Relaxed structures: Pm-3m CoGa(110) on P4/mmm MnPt(110)

4 cells of CoGa(110) on 3 of MnPt(110), with [1-10] along [1-10]; the film is strained by −0.4% and −3.5% in the plane and +1.8% along its normal. The learned potential PET-MAD placed the film on the substrate, for up to three pairs of terminations. DFT then relaxed up to 6 Å on each side of the interface, with the rest of the substrate held and the rest of the film rigid, and the same atoms of each slab alone.

The interface (24 Co, 24 Ga, 18 Mn and 18 Pt atoms), relaxed in r2SCAN+rVV10:
84
Lattice="0 3.9959 0 -10.9465 0 0 0 0 35.84" pbc="T T F"
Pt -9.122 0 6.669
Pt -5.473 0 6.669
Pt -1.824 0 6.669
Mn -7.298 1.998 6.669
Mn -3.649 1.998 6.669
Mn 0 1.998 6.669
Mn -7.298 0 8.667
Mn -3.649 0 8.667
Mn 0 0 8.667
Pt -9.122 1.998 8.667
Pt -5.473 1.998 8.667
Pt -1.824 1.998 8.667
Pt -9.122 0 10.665
Pt -5.473 0 10.665
Pt -1.824 0 10.665
Mn -7.298 1.998 10.665
Mn -3.649 1.998 10.665
Mn 0 1.998 10.665
Pt -9.128 2.021 12.65
Mn -7.296 0.023 12.659
Mn -3.644 0.005 12.668
Mn -0.005 0.008 12.663
Pt -5.466 2.015 12.651
Pt -1.825 1.987 12.66
Pt -5.467 0.041 14.639
Pt -9.127 0.053 14.634
Mn -7.295 2.051 14.627
Pt -1.822 3.962 14.644
Mn -10.94 2.018 14.676
Mn -3.656 2.009 14.683
Mn -7.303 0.145 16.637
Pt -1.821 1.915 16.601
Pt -9.072 2.104 16.617
Pt -5.528 2.084 16.629
Mn -3.676 0.029 16.723
Mn -10.902 0.065 16.72
Co -8.786 0.514 18.736
Ga -7.361 2.516 18.726
Co -5.938 0.539 18.79
Ga -10.184 2.592 18.858
Ga -4.543 2.622 18.89
Ga -1.898 2.727 18.892
Co -3.197 0.685 19.022
Co -0.593 0.671 19.009
Ga -7.375 0.683 20.832
Ga -10.069 0.699 20.909
Ga -4.646 0.709 20.934
Co -8.716 2.687 20.879
Co -6.016 2.694 20.9
Ga -1.892 0.726 21.015
Co -3.267 2.728 20.987
Co -0.513 2.717 20.972
Co -8.72 0.739 22.955
Co -6.012 0.74 22.958
Co -3.273 0.738 22.997
Co -0.503 0.739 22.989
Ga -10.078 2.735 22.968
Ga -7.372 2.734 22.952
Ga -4.643 2.735 22.975
Ga -1.889 2.736 22.997
Ga -10.1 0.75 25.032
Ga -7.364 0.75 25.032
Ga -4.627 0.75 25.032
Ga -1.891 0.75 25.032
Co -8.731 2.748 25.008
Co -5.995 2.748 25.008
Co -3.258 2.748 25.008
Co -0.521 2.748 25.008
Co -8.732 0.748 27.02
Co -5.995 0.748 27.02
Co -3.259 0.748 27.02
Co -0.522 0.748 27.02
Ga -10.101 2.746 27.053
Ga -7.364 2.746 27.053
Ga -4.628 2.746 27.053
Ga -1.891 2.746 27.053
Co -8.732 2.748 28.969
Co -5.995 2.748 28.969
Co -3.259 2.748 28.969
Co -0.522 2.748 28.969
Ga -10.101 0.751 29.282
Ga -7.365 0.751 29.282
Ga -4.628 0.751 29.282
Ga -1.891 0.751 29.282

The strained slab of Pm-3m CoGa(110) alone (24 Co and 24 Ga atoms), relaxed in r2SCAN+rVV10:
48
Lattice="0 3.9959 0 -10.9465 0 0 0 0 24" pbc="T T F"
Ga -10.1 2.826 6.726
Ga -7.363 2.825 6.728
Ga -4.627 2.825 6.727
Ga -1.889 2.825 6.73
Co -8.731 0.827 7.04
Co -5.993 0.826 7.04
Co -3.257 0.828 7.041
Co -0.521 0.826 7.041
Ga -10.1 0.825 8.957
Ga -7.364 0.825 8.956
Ga -4.626 0.824 8.957
Ga -1.89 0.825 8.958
Co -8.731 2.823 8.988
Co -5.994 2.822 8.988
Co -3.257 2.822 8.988
Co -0.521 2.822 8.988
Co -8.73 0.826 11.002
Co -5.993 0.827 11.002
Co -3.257 0.826 11.002
Co -0.52 0.827 11.002
Ga -10.099 2.825 10.975
Ga -7.362 2.825 10.975
Ga -4.625 2.825 10.975
Ga -1.889 2.825 10.975
Ga -10.098 0.827 13.023
Ga -7.362 0.827 13.023
Ga -4.625 0.827 13.023
Ga -1.889 0.827 13.023
Co -8.729 2.825 13
Co -5.993 2.825 13
Co -3.256 2.825 13
Co -0.52 2.825 13
Co -8.73 0.824 15.012
Co -5.994 0.824 15.012
Co -3.257 0.824 15.012
Co -0.52 0.824 15.012
Ga -10.099 2.823 15.045
Ga -7.362 2.823 15.045
Ga -4.626 2.823 15.045
Ga -1.889 2.823 15.045
Co -8.73 2.825 16.96
Co -5.994 2.825 16.96
Co -3.257 2.825 16.96
Co -0.52 2.825 16.96
Ga -10.099 0.828 17.274
Ga -7.363 0.828 17.274
Ga -4.626 0.828 17.274
Ga -1.89 0.828 17.274
